Relaxed point defects in Zn2AgAlO4 (Pmn21)

Each is one defect in a periodic cell, named by the atoms that it adds and removes. Nearby atoms may have rearranged, and its site needn't be the most stable one. Unless it was free, the lattice is the bulk crystal's, which may come from another functional.

O in place of one Al atom (Ag8Al7O33Zn16, charge -1), loosely relaxed in r2SCAN:
64
Lattice="6.7183 5.4471 -5.3317 6.7183 -5.4471 -5.3317 -6.7183 5.4471 -5.3317" pbc="T T T"
O 6.713 4.172 -14.229
Zn 5.05 3.676 -13.291
Zn 8.376 3.675 -13.29
O 3.314 1.356 -11.592
O 10.112 1.357 -11.59
O 3.329 6.716 -11.563
O 1.426 9.199 -11.408
O 5.292 3.671 -11.34
O 8.136 3.672 -11.338
O 6.711 0.777 -11.091
Zn 5.057 1.795 -10.704
Zn 8.367 1.793 -10.705
Ag 3.13 4.456 -10.661
Al 6.714 4.455 -10.654
Zn 1.654 1.732 -10.577
Zn 1.706 7.341 -10.636
Al -0.006 9.875 -10.648
O 6.714 -1.186 -9.014
O 6.714 4.181 -8.918
O -2.054 1.801 -8.687
O 2.042 1.801 -8.686
O 4.78 1.822 -8.743
O 8.644 1.822 -8.744
O -0.006 3.884 -8.683
O -2.032 7.346 -8.681
O 2.017 7.345 -8.679
Ag -0.009 6.08 -8.415
O 3.376 4.729 -8.325
Zn 5.045 -1.799 -8.235
Zn 8.379 -1.801 -8.231
O 3.384 -0.748 -8.239
O 10.041 -0.748 -8.238
Ag -0.006 1.02 -7.964
Al 3.427 1.002 -7.974
Al 9.997 1.002 -7.975
Zn -1.724 3.672 -7.988
Zn 1.715 3.675 -7.993
Zn 5.045 3.652 -8.024
Zn 8.384 3.654 -8.025
Al 3.377 6.475 -8.003
Ag 6.713 0.831 -7.717
O 5.505 -2.063 -6.299
O 7.926 -2.065 -6.295
O 3.372 1.266 -6.231
O 5.278 3.755 -6.075
O 6.716 -1.279 -5.995
O -1.437 3.625 -6
O 1.423 3.624 -6.005
O 6.714 -4.718 -5.561
O -0.009 0.742 -5.644
O 6.706 1.181 -5.559
Zn -1.687 1.764 -5.389
Zn 1.669 1.764 -5.391
Al -0.006 4.489 -5.439
Ag 3.588 -0.992 -5.329
Zn 4.99 1.9 -5.307
Ag -3.358 4.61 -5.251
Ag 3.339 4.611 -5.25
Zn 5.056 -3.714 -5.246
O -1.945 1.783 -3.438
O 1.931 1.782 -3.44
O 3.336 -0.718 -2.995
Al 3.328 1.028 -2.673
Ag -0.008 0.891 -2.543

O in place of one Al atom (Ag8Al7O33Zn16, charge -3), relaxed in r2SCAN:
64
Lattice="6.7183 5.4471 -5.3317 6.7183 -5.4471 -5.3317 -6.7183 5.4471 -5.3317" pbc="T T T"
O 6.621 4.135 -14.17
Zn 4.782 3.734 -13.185
Zn 8.304 3.705 -13.242
O 2.73 3.142 -11.929
O 10.07 1.427 -11.587
O 3.298 6.741 -11.597
O 3.449 0.828 -11.456
O 1.338 9.127 -11.373
O 5.42 3.6 -11.346
O 8.217 3.739 -11.277
O 6.741 0.782 -11.078
Zn 1.629 1.992 -10.759
Zn 4.991 1.773 -10.722
Zn 8.35 1.847 -10.657
Zn 1.624 7.241 -10.655
Al 6.749 4.472 -10.64
Al -0.041 9.876 -10.583
Ag 3.147 4.472 -10.359
O 6.685 -1.191 -9.058
O 6.684 4.248 -8.894
O 1.989 1.84 -8.782
O -0.043 4.102 -8.797
O 4.767 1.829 -8.727
O -2.071 1.936 -8.706
O 8.575 1.91 -8.702
O 1.99 7.379 -8.692
O -2.13 7.384 -8.644
O 10.022 -0.569 -8.489
Ag -0.105 6.261 -8.266
Zn 5.016 -1.762 -8.212
O 3.33 -0.718 -8.183
O 3.368 4.781 -8.213
Zn 1.617 3.674 -8.064
Zn 8.274 -1.749 -8.001
Ag -0.038 0.997 -8.02
Al 3.358 1.048 -8.019
Al 9.979 1.106 -8.023
Zn 5.055 3.63 -7.994
Zn 8.364 3.737 -7.982
Zn -1.741 3.807 -8.049
Al 3.354 6.541 -7.984
Al -3.474 6.535 -7.87
Ag 6.687 0.625 -7.648
O 5.488 -2.076 -6.326
O 7.008 -2.067 -6.349
O 3.319 1.347 -6.276
O -1.396 3.594 -6.085
O 1.381 3.609 -6.086
O 5.273 3.734 -6.053
O -0.027 0.749 -5.684
O 6.614 1.073 -5.559
O 6.708 -4.721 -5.477
Al -0.01 4.489 -5.472
Zn -1.708 1.759 -5.424
Ag 3.283 4.617 -5.356
Zn 5.047 -3.679 -5.271
Ag 3.803 -0.854 -5.314
Zn 1.649 1.797 -5.34
Zn 4.937 1.904 -5.255
Ag -3.37 4.256 -5.144
O -1.975 1.81 -3.465
O 1.849 1.767 -3.422
O 3.27 -0.657 -3.067
Ag -0.043 0.925 -2.459

O in place of one Al atom (Ag8Al7O33Zn16, charge +2, atomic moments summing to 0.9 μB), loosely relaxed in r2SCAN:
64
Lattice="6.7183 5.4471 -5.3317 6.7183 -5.4471 -5.3317 -6.7183 5.4471 -5.3317" pbc="T T T"
O 6.713 4.131 -14.247
Zn 5.024 3.647 -13.355
Zn 8.402 3.647 -13.357
Al 3.385 6.44 -13.279
O 3.325 1.332 -11.629
O 10.097 1.329 -11.629
O 1.181 3.424 -11.475
O 3.357 6.689 -11.541
O 5.306 3.638 -11.401
O 8.121 3.637 -11.401
O 1.41 9.092 -11.392
O 6.71 0.809 -10.805
Zn 8.473 1.849 -10.68
Zn 4.948 1.85 -10.681
Al 6.714 4.436 -10.682
Ag 3.2 4.463 -10.665
Zn 1.616 7.199 -10.746
Zn 1.678 1.628 -10.622
O 6.71 -1.23 -8.918
O 6.713 4.101 -8.94
O -1.939 7.235 -8.765
O 1.927 7.234 -8.766
O 4.703 1.819 -8.69
O 8.721 1.818 -8.69
O -1.978 1.855 -8.699
O 1.966 1.855 -8.697
O -0.006 4.525 -8.573
O 3.365 -0.752 -8.255
O 10.06 -0.752 -8.253
Ag 6.713 1.191 -8.31
O 3.343 4.707 -8.342
Zn 5.043 -1.785 -8.132
Zn 8.378 -1.779 -8.129
Zn -1.668 3.694 -8.001
Zn 1.654 3.691 -7.997
Zn 5.013 3.716 -7.997
Zn 8.413 3.715 -7.998
Al 3.353 6.452 -8.045
Ag -0.007 0.886 -7.932
Al 3.321 0.993 -7.946
Ag -0.006 6.522 -7.869
O 6.711 1.003 -6.216
O 3.349 1.244 -6.209
O 5.523 -2.025 -6.145
O 5.299 3.645 -6.06
O -1.407 3.647 -6.028
O 1.393 3.648 -6.025
O 6.713 -4.756 -5.607
O 6.711 -1.413 -5.61
O -0.005 0.74 -5.632
Zn -1.679 1.796 -5.356
Zn 1.668 1.798 -5.353
Zn 5.09 1.753 -5.412
Zn 5.028 -3.822 -5.292
Ag 3.511 -0.983 -5.337
Al 6.714 4.392 -5.335
Ag -3.372 4.538 -5.267
Al -0.008 4.454 -5.333
Ag 3.361 4.534 -5.265
O -1.977 1.824 -3.408
O 1.963 1.829 -3.405
O 3.361 -0.737 -3.013
Al 3.352 1.007 -2.714
Ag -0.006 0.877 -2.628

O in place of one Al atom (Ag8Al7O33Zn16, charge -2, atomic moments summing to 0.9 μB), loosely relaxed in r2SCAN:
64
Lattice="6.7183 5.4471 -5.3317 6.7183 -5.4471 -5.3317 -6.7183 5.4471 -5.3317" pbc="T T T"
O 6.637 4.146 -14.184
Zn 8.322 3.708 -13.249
Zn 4.819 3.763 -13.192
O 2.701 3.033 -12.013
O 10.08 1.395 -11.589
O 3.293 6.723 -11.601
O 3.497 0.803 -11.407
O 1.312 9.116 -11.409
O 6.76 0.752 -11.254
O 5.405 3.569 -11.341
O 8.209 3.707 -11.284
Zn 1.633 1.981 -10.76
Zn 5.039 1.736 -10.694
Zn 8.346 1.816 -10.67
Al 6.741 4.451 -10.655
Zn 1.678 7.3 -10.639
Al -0.041 9.895 -10.598
Ag 3.161 4.421 -10.445
O 6.683 -1.088 -9.051
O 6.681 4.26 -8.908
O 2.023 1.861 -8.792
O 4.85 1.776 -8.685
O 8.523 1.876 -8.694
O -2.095 1.976 -8.719
O 1.993 7.368 -8.676
O -0.04 4.168 -8.647
O -2.133 7.408 -8.624
O 10.035 -0.568 -8.476
Ag -0.129 6.263 -8.386
O 3.37 4.765 -8.27
Zn 5.026 -1.774 -8.231
O 3.341 -0.729 -8.192
Zn 8.269 -1.766 -8.066
Ag -0.04 1.03 -8.055
Al 3.386 1.033 -8.035
Al 9.967 1.111 -8.033
Zn 5.06 3.624 -8.019
Zn 1.671 3.66 -8.032
Zn 8.367 3.749 -8.026
Zn -1.8 3.816 -8.001
Al 3.367 6.522 -7.991
Al -3.5 6.617 -7.804
Ag 6.71 0.58 -7.434
O 5.477 -2.017 -6.314
O 6.988 -1.934 -6.313
O 3.326 1.339 -6.293
O -1.399 3.566 -6.056
O 1.385 3.58 -6.066
O 5.274 3.742 -6.069
O -0.033 0.718 -5.739
O 6.713 -4.691 -5.48
Al -0.009 4.48 -5.488
Zn -1.699 1.723 -5.427
Zn 1.637 1.749 -5.369
Zn 5.039 -3.65 -5.288
Ag 3.714 -0.863 -5.291
O 6.607 1.11 -5.328
Ag 3.275 4.605 -5.346
Zn 4.859 1.97 -5.243
Ag -3.399 4.236 -5.156
O -1.962 1.802 -3.466
O 1.831 1.756 -3.458
O 3.263 -0.605 -3.032
Ag -0.033 0.927 -2.46

Ag in place of one O atom (Ag9Al8O31Zn16, charge +1), loosely relaxed in r2SCAN:
64
Lattice="6.7183 5.4471 -5.3317 6.7183 -5.4471 -5.3317 -6.7183 5.4471 -5.3317" pbc="T T T"
O 6.71 4.059 -14.384
Zn 5.029 3.631 -13.417
Zn 8.396 3.636 -13.421
O 3.353 1.245 -11.579
O 10.075 1.276 -11.584
O 3.214 6.686 -11.633
O 5.313 3.523 -11.484
O 8.094 3.524 -11.488
O 1.377 9.052 -11.485
O 1.4 3.599 -11.325
O 6.719 0.713 -10.948
Al 6.704 4.316 -10.781
Zn 5.034 1.735 -10.7
Zn 8.392 1.749 -10.695
Zn 1.672 1.761 -10.668
Zn 1.579 7.24 -10.708
Al 0.004 4.402 -10.625
Ag 3.443 4.512 -10.609
O 6.708 4.097 -9.024
O 6.712 -1.338 -8.896
O -0.003 4.163 -8.88
O 4.727 1.807 -8.776
O 8.692 1.806 -8.77
O -1.995 7.245 -8.791
O 1.973 7.246 -8.778
O -1.964 1.789 -8.727
O 1.944 1.781 -8.712
O 3.364 -0.757 -8.32
O 10.054 -0.762 -8.337
O 3.33 4.685 -8.277
Zn 5.022 3.637 -8.098
Zn 8.399 3.64 -8.1
Ag -0.027 0.68 -7.998
Ag 6.707 0.938 -7.99
Al 3.362 0.989 -8.033
Al 10.063 0.987 -8.04
Zn -1.676 3.616 -8.023
Zn 1.663 3.609 -8.015
Al -3.329 6.417 -7.98
Al 3.317 6.428 -7.984
Zn 5.044 -1.751 -7.924
Zn 8.371 -1.752 -7.914
Ag -0.009 6.37 -7.928
O 3.531 1.25 -6.297
O 5.331 3.6 -6.15
O 5.313 -1.821 -6
O 1.401 3.632 -6.029
O -1.401 3.65 -6.045
O 6.709 -4.715 -5.717
O 6.744 0.674 -5.666
Ag 0.102 1.369 -5.496
Zn 5.192 1.775 -5.38
Al 6.714 4.432 -5.445
Zn 5.043 -3.654 -5.346
Ag 3.246 -0.92 -5.295
Al -0.001 4.436 -5.295
Ag -3.476 4.576 -5.279
Ag 3.502 4.638 -5.29
Zn -2.27 2.134 -5.2
Zn 2.427 2.241 -5.146
O -2.022 1.864 -3.327
O 2.015 1.867 -3.321
O 3.372 -0.766 -2.964
Ag -0.008 0.868 -2.738

Ag in place of one O atom (Ag9Al8O31Zn16, charge +3), loosely relaxed in r2SCAN:
64
Lattice="6.7183 5.4471 -5.3317 6.7183 -5.4471 -5.3317 -6.7183 5.4471 -5.3317" pbc="T T T"
O 6.718 4.173 -14.306
Zn 5.04 3.642 -13.407
Zn 8.396 3.643 -13.407
O 3.379 1.251 -11.56
O 10.058 1.254 -11.559
O 3.207 6.682 -11.596
O 5.308 3.563 -11.451
O 8.127 3.563 -11.451
O 1.385 9.054 -11.412
O 1.408 3.611 -11.309
O 6.719 0.696 -10.938
Zn 5.037 1.717 -10.677
Zn 8.4 1.718 -10.676
Zn 1.703 1.784 -10.709
Al 6.718 4.123 -10.656
Zn 1.541 7.219 -10.677
Al 0.001 4.39 -10.603
Ag 3.423 4.529 -10.559
O 6.718 -1.364 -8.879
O 0 4.119 -8.857
O 6.718 4.188 -8.929
O 4.756 1.825 -8.751
O 8.681 1.826 -8.75
O -1.981 7.256 -8.756
O 1.98 7.256 -8.754
O -1.985 1.766 -8.686
O 1.985 1.766 -8.685
Ag -0.002 1.036 -8.43
O 3.379 -0.768 -8.302
O 10.057 -0.768 -8.303
O 3.346 4.675 -8.251
Ag 6.719 0.889 -7.957
Al 3.412 0.974 -8.003
Al 10.025 0.973 -8.002
Zn -1.693 3.64 -8.001
Zn 1.693 3.64 -8.001
Zn 5.022 3.628 -8.008
Zn 8.414 3.628 -8.008
Al -3.301 6.41 -7.956
Al 3.301 6.411 -7.955
Zn 5.053 -1.732 -7.892
Zn 8.383 -1.733 -7.893
Ag -0.001 6.351 -7.928
O 3.513 1.235 -6.266
O 5.335 3.606 -6.081
O 5.309 -1.834 -5.976
O -1.375 3.561 -6.028
O 1.373 3.56 -6.028
Ag 0.006 1.369 -5.784
O 6.719 -4.688 -5.738
O 6.72 0.66 -5.646
Zn 5.017 -3.662 -5.377
Al 6.718 4.453 -5.401
Zn 5.179 1.77 -5.347
Al -0.001 4.411 -5.278
Ag -3.473 4.609 -5.251
Ag 3.477 4.612 -5.251
Ag 3.291 -0.915 -5.229
Zn -2.394 2.209 -5.119
Zn 2.401 2.215 -5.119
O -2.017 1.835 -3.292
O 2.018 1.834 -3.294
Ag 0.001 1.056 -3.02
O 3.373 -0.772 -2.921

Ag in place of one O atom (Ag9Al8O31Zn16, charge +2, atomic moments summing to 0.8 μB), loosely relaxed in r2SCAN:
64
Lattice="6.7183 5.4471 -5.3317 6.7183 -5.4471 -5.3317 -6.7183 5.4471 -5.3317" pbc="T T T"
O 6.718 4.141 -14.333
Zn 5.046 3.643 -13.396
Zn 8.39 3.643 -13.396
O 3.209 6.693 -11.599
O 3.384 1.243 -11.547
O 10.053 1.245 -11.547
O 5.321 3.544 -11.453
O 8.113 3.545 -11.453
O 1.385 9.054 -11.433
O 1.408 3.619 -11.305
O 6.719 0.689 -10.931
Zn 5.053 1.735 -10.669
Zn 8.384 1.735 -10.669
Zn 1.696 1.783 -10.702
Al 6.717 4.246 -10.701
Zn 1.553 7.234 -10.673
Al 0.001 4.4 -10.601
Ag 3.45 4.527 -10.576
O 6.718 4.139 -8.956
O 6.718 -1.366 -8.881
O 0 4.128 -8.858
O -2.001 1.797 -8.708
O 2 1.797 -8.706
O 4.764 1.812 -8.741
O 8.671 1.811 -8.741
O -1.97 7.252 -8.747
O 1.969 7.252 -8.746
Ag -0.001 0.964 -8.358
O 3.368 -0.758 -8.297
O 10.067 -0.758 -8.299
O 3.348 4.685 -8.257
Al 3.4 0.985 -8.006
Al 10.036 0.985 -8.007
Zn -1.692 3.639 -8.002
Zn 1.691 3.639 -8.001
Zn 5.029 3.632 -8.038
Zn 8.407 3.632 -8.039
Zn 5.049 -1.731 -7.893
Zn 8.387 -1.73 -7.892
Ag 6.717 0.89 -7.945
Ag 0 6.345 -7.909
Al -3.299 6.418 -7.946
Al 3.299 6.419 -7.946
O 3.511 1.247 -6.267
O 5.333 3.606 -6.101
O 5.311 -1.826 -5.974
O -1.384 3.581 -6.029
O 1.383 3.579 -6.029
Ag 0.008 1.347 -5.81
O 6.718 -4.696 -5.745
O 6.721 0.674 -5.631
Zn 5.023 -3.663 -5.371
Al 6.718 4.448 -5.42
Zn 5.17 1.785 -5.343
Al 0 4.407 -5.28
Ag -3.469 4.585 -5.25
Ag 3.471 4.589 -5.252
Ag 3.266 -0.92 -5.246
Zn -2.338 2.167 -5.123
Zn 2.349 2.175 -5.118
O -2.033 1.861 -3.275
O 2.033 1.861 -3.273
Ag 0 0.989 -2.973
O 3.37 -0.762 -2.927

Ag in place of one Zn atom (Ag9Al8O32Zn15, charge -1), relaxed in r2SCAN:
64
Lattice="6.7183 5.4471 -5.3317 6.7183 -5.4471 -5.3317 -6.7183 5.4471 -5.3317" pbc="T T T"
O 6.712 4.171 -14.279
Zn 5.043 3.653 -13.369
Zn 8.387 3.683 -13.36
O 10.103 1.288 -11.583
O 3.286 6.787 -11.618
O 3.391 1.173 -11.534
O 5.283 3.483 -11.439
O 8.058 3.601 -11.426
O 1.388 3.662 -11.392
O 1.362 9.088 -11.423
O 6.741 0.747 -10.944
Zn 1.705 1.816 -10.758
Zn 5.049 1.708 -10.686
Zn 8.421 1.782 -10.705
Al 6.624 4.352 -10.715
Ag 3.396 4.55 -10.655
Zn 1.657 7.267 -10.664
O 6.721 4.12 -8.965
O 6.724 -1.278 -8.944
O 0.011 4.164 -8.939
O 4.815 1.834 -8.764
O 8.721 1.838 -8.764
O 2.057 1.859 -8.802
O -1.933 1.808 -8.718
O -1.994 7.262 -8.725
O 1.962 7.281 -8.713
O 3.354 -0.733 -8.331
O 10.093 -0.722 -8.271
O 3.407 4.742 -8.344
Al 3.427 1.019 -8.06
Zn 1.721 3.676 -8.062
Zn 8.401 -1.772 -8.023
Zn 5.052 -1.745 -7.994
Al 10.093 1.026 -8.017
Zn -1.649 3.637 -8.024
Zn 5.048 3.654 -8.018
Zn 8.401 3.658 -8.043
Al -3.348 6.423 -7.956
Al 3.357 6.473 -7.991
Ag 6.761 0.923 -7.938
Ag 0.175 1.005 -7.896
Ag -0.016 6.354 -7.929
O 3.608 1.261 -6.357
O 1.428 3.808 -6.172
O -1.352 3.624 -6.078
O 5.346 3.677 -6.072
O 5.317 -1.794 -6.049
O -0.417 0.569 -5.755
O 6.735 -4.665 -5.634
O 6.74 0.753 -5.617
Ag 1.597 1.545 -5.403
Al 0.037 4.442 -5.362
Al 6.725 4.491 -5.351
Zn 5.051 -3.635 -5.339
Al 6.716 -0.992 -5.342
Ag 3.277 -0.828 -5.301
Zn -1.791 1.842 -5.329
Zn 5.096 1.841 -5.327
Ag -3.358 4.426 -5.287
Ag 3.335 4.405 -5.239
O -2.009 1.89 -3.381
O 1.937 1.813 -3.115
O 3.385 -0.768 -2.964
Ag -0.071 0.889 -2.704

Ag in place of one Al atom (Ag9Al7O32Zn16, charge -2), loosely relaxed in r2SCAN:
64
Lattice="6.7183 5.4471 -5.3317 6.7183 -5.4471 -5.3317 -6.7183 5.4471 -5.3317" pbc="T T T"
O 6.736 4.111 -14.235
Zn 5.044 3.68 -13.296
Zn 8.421 3.678 -13.284
O 9.984 1.125 -11.588
O 3.396 1.262 -11.603
O 3.391 6.745 -11.604
O 1.448 3.495 -11.523
O 5.336 3.629 -11.358
O 1.488 9.274 -11.39
O 8.128 3.607 -11.35
O 6.705 0.711 -10.998
Zn 1.675 1.817 -10.691
Zn 5.052 1.782 -10.684
Zn 8.373 1.754 -10.674
Al 6.736 4.419 -10.652
Zn 1.831 7.422 -10.653
Ag 3.177 4.496 -10.622
Al 0.027 9.891 -10.646
O 6.712 -1.353 -9.035
O 6.739 4.184 -8.911
O -2.001 1.781 -8.728
O 2.008 1.796 -8.742
O 4.783 1.829 -8.734
O 8.673 1.827 -8.724
O -2.031 7.338 -8.732
O 2.052 7.33 -8.709
O 0.007 4.2 -8.56
O 3.359 -0.725 -8.301
O 10.078 -0.745 -8.276
O 3.395 4.67 -8.333
Zn 5.034 -1.864 -8.124
Zn 8.373 -1.845 -8.056
Ag 0.007 6.425 -8.113
Ag 0.01 0.941 -7.992
Al 3.4 1.015 -8.019
Al 10.045 0.997 -8.003
Zn -1.707 3.62 -8.033
Zn 1.721 3.631 -8.038
Zn 5.076 3.644 -8.009
Zn 8.395 3.643 -7.996
Al 3.372 6.404 -8.002
Ag 6.724 0.628 -7.898
O 5.046 -2.16 -6.27
O 3.371 1.332 -6.287
O -1.4 3.546 -6.058
O 1.413 3.563 -6.061
O 5.304 3.794 -6.074
O 6.8 1.48 -5.844
O 0.03 0.699 -5.669
O 6.724 -4.707 -5.521
Ag 6.38 -0.625 -5.421
Zn -1.642 1.719 -5.376
Zn 1.688 1.747 -5.367
Al 0.003 4.404 -5.444
Zn 4.979 -3.788 -5.343
Ag 3.511 -0.89 -5.271
Zn 5.004 1.915 -5.346
Ag -3.234 4.581 -5.25
Ag 3.308 4.46 -5.212
O -1.952 1.705 -3.448
O 1.956 1.749 -3.432
O 3.35 -0.748 -2.966
Al 3.355 0.996 -2.677
Ag 0.004 0.948 -2.498

Ag in place of one Al atom (Ag9Al7O32Zn16, charge -1, atomic moments summing to 0.9 μB), loosely relaxed in r2SCAN:
64
Lattice="6.7183 5.4471 -5.3317 6.7183 -5.4471 -5.3317 -6.7183 5.4471 -5.3317" pbc="T T T"
O 6.739 4.129 -14.241
Zn 5.052 3.673 -13.308
Zn 8.409 3.688 -13.284
O 10.002 1.137 -11.571
O 3.36 1.283 -11.605
O 3.4 6.718 -11.593
O 1.43 3.571 -11.524
O 5.347 3.631 -11.369
O 1.476 9.195 -11.4
O 8.14 3.614 -11.338
O 6.696 0.73 -10.983
Zn 5.034 1.79 -10.693
Zn 8.374 1.751 -10.67
Zn 1.659 1.865 -10.689
Al 6.739 4.43 -10.653
Al 0.048 9.883 -10.652
Ag 3.24 4.463 -10.624
Zn 1.867 7.4 -10.62
O 6.706 -1.296 -8.986
O 6.734 4.178 -8.914
O -1.998 1.787 -8.71
O 2.008 1.827 -8.741
O 4.783 1.829 -8.733
O 8.669 1.81 -8.711
O -0.043 4.198 -8.736
O -2.006 7.318 -8.714
O 2.053 7.34 -8.676
O 3.373 -0.722 -8.274
O 10.088 -0.75 -8.302
O 3.368 4.675 -8.32
Zn 5.024 -1.872 -8.138
Zn 8.39 -1.825 -8.073
Zn 1.653 3.674 -8.067
Ag 0.035 6.384 -8.057
Ag 0.025 0.952 -7.982
Al 3.391 1.029 -8.012
Al 10.053 0.987 -7.993
Zn -1.702 3.633 -8.017
Zn 5.055 3.665 -8.029
Zn 8.401 3.652 -8.016
Al 3.374 6.409 -7.99
Ag 6.72 0.793 -7.874
O 3.388 1.317 -6.268
O 5.095 -2.226 -6.245
O 1.379 3.593 -6.084
O 5.346 3.739 -6.088
O -1.406 3.577 -6.048
O 0.037 0.713 -5.661
O 6.75 -4.718 -5.554
Ag 6.295 -0.706 -5.605
O 6.829 1.282 -5.624
Zn -1.636 1.733 -5.378
Zn 1.69 1.778 -5.38
Al -0.009 4.428 -5.402
Zn 4.986 -3.874 -5.303
Ag 3.472 -0.935 -5.32
Zn 5.01 1.931 -5.319
Ag 3.323 4.432 -5.246
Ag -3.274 4.599 -5.249
O -1.952 1.713 -3.442
O 1.965 1.782 -3.441
O 3.349 -0.74 -2.998
Al 3.352 1.003 -2.684
Ag 0.022 0.94 -2.53

Zn in place of one O atom (Ag8Al8O31Zn17, charge +2), loosely relaxed in r2SCAN:
64
Lattice="6.7183 5.4471 -5.3317 6.7183 -5.4471 -5.3317 -6.7183 5.4471 -5.3317" pbc="T T T"
O 6.78 4.136 -14.209
Zn 5.097 3.623 -13.347
Zn 8.437 3.605 -13.329
O 3.365 1.258 -11.666
O 10.149 1.315 -11.657
O 3.244 6.625 -11.664
O 1.354 3.571 -11.454
O 5.404 3.542 -11.411
O 8.235 3.741 -11.366
O 1.411 9.08 -11.433
O 6.808 0.717 -10.949
Zn 8.467 1.861 -10.752
Zn 5.074 1.714 -10.748
Zn 1.714 1.764 -10.719
Ag 3.397 4.413 -10.655
Al 6.743 4.43 -10.696
Zn 1.656 7.246 -10.706
Al 0.043 9.837 -10.604
O 6.784 -1.552 -9.061
O 0.043 4.179 -8.973
O 6.751 4.119 -8.949
O 4.809 1.726 -8.755
O 2.043 1.832 -8.764
O 8.728 1.804 -8.808
O 2.083 7.267 -8.786
O -1.924 1.834 -8.692
O -1.903 7.25 -8.739
O 3.398 -0.799 -8.389
O 10.166 -0.75 -8.395
O 3.457 4.687 -8.322
Al 3.39 0.93 -8.124
Al 10.103 0.989 -8.079
Zn 8.491 3.624 -8.07
Zn -1.677 3.715 -8.126
Zn 1.728 3.694 -8.127
Al 3.458 6.443 -8.064
Zn 5.056 -1.783 -7.996
Zn 8.533 -1.706 -7.989
Ag 6.818 0.86 -8.015
Zn 5.061 3.525 -8.033
Ag 0.096 6.387 -7.965
Ag 0.108 0.971 -7.872
O -1.327 3.623 -6.165
O 5.396 3.541 -6.058
O 1.482 3.565 -6.143
O 5.255 -1.754 -6.049
Ag 3.399 -0.262 -5.676
O 6.761 0.717 -5.714
O -0.191 0.733 -5.587
Zn 2.509 2.026 -5.579
O 6.711 -4.715 -5.503
Zn -1.901 1.84 -5.538
Al 0.079 4.416 -5.456
Al 6.722 -1.016 -5.383
Zn 5.1 1.707 -5.362
Ag -3.318 4.482 -5.391
Ag 3.477 4.608 -5.374
Zn 5.026 -3.579 -5.297
Zn 0.221 1.912 -4.122
O -1.826 1.81 -3.463
O 2.063 1.903 -3.538
O 3.368 -0.729 -3.169
Al 3.396 0.987 -2.75
Ag -0.22 0.364 -2.26

Zn in place of one O atom (Ag8Al8O31Zn17, charge +4), loosely relaxed in r2SCAN:
64
Lattice="6.7183 5.4471 -5.3317 6.7183 -5.4471 -5.3317 -6.7183 5.4471 -5.3317" pbc="T T T"
O 6.756 3.942 -14.319
Ag 6.055 5.838 -13.762
Zn 8.449 3.612 -13.368
Zn 4.953 3.54 -13.349
O 10.061 1.263 -11.587
O 3.411 6.851 -11.603
O 3.347 1.231 -11.428
O 5.326 3.688 -11.437
O 8.139 3.66 -11.44
O 1.467 9.065 -11.428
O 1.38 3.598 -11.323
O 6.655 0.842 -10.973
Al 6.74 4.47 -10.758
Ag 3.353 4.627 -10.787
Zn 1.618 1.743 -10.655
Zn 8.395 1.838 -10.697
Zn 1.682 7.238 -10.682
Zn 4.99 1.942 -10.611
O 6.755 4.268 -9.006
O 6.7 -1.233 -8.862
O 0.047 4.112 -8.933
O 8.628 1.85 -8.758
O 4.661 1.889 -8.698
O -2.037 1.951 -8.726
Zn 1.926 3.932 -8.662
O -2.041 7.209 -8.693
O 1.994 7.238 -8.747
O 1.831 1.924 -8.542
O 3.33 -0.663 -8.355
O 10.009 -0.694 -8.3
O 3.528 4.785 -8.341
Zn -1.693 3.791 -8.072
Zn 8.367 -1.764 -7.96
Al 10.004 1.078 -8.008
Zn 5.148 3.681 -8.032
Zn 8.36 3.669 -8.045
Ag 0.017 6.395 -7.967
Al 3.405 6.515 -8.011
Zn 4.987 -1.698 -7.943
Al 3.311 1.066 -7.946
Ag 6.668 1.065 -7.87
Al -3.372 6.442 -7.843
Zn 0.482 2.192 -7.203
O -0.729 3.408 -6.262
O 3.299 1.345 -6.197
O 5.346 3.575 -6.093
O 5.282 -1.792 -6.026
O 0.103 0.81 -5.764
O 6.707 -4.764 -5.566
O 6.712 0.749 -5.592
Zn 5.02 -3.634 -5.4
Al 6.687 -0.991 -5.355
Al 6.764 4.347 -5.397
Zn -1.679 1.78 -5.294
Zn 5.035 1.781 -5.308
Ag -3.279 4.465 -5.282
Ag 3.32 -0.975 -5.178
Ag 3.546 4.61 -5.22
Al -0.298 4.676 -5.144
Zn 1.858 1.301 -4.979
O -1.966 1.956 -3.405
O 1.922 1.803 -3.18
O 3.36 -0.737 -2.848
Ag -0.144 0.913 -2.526
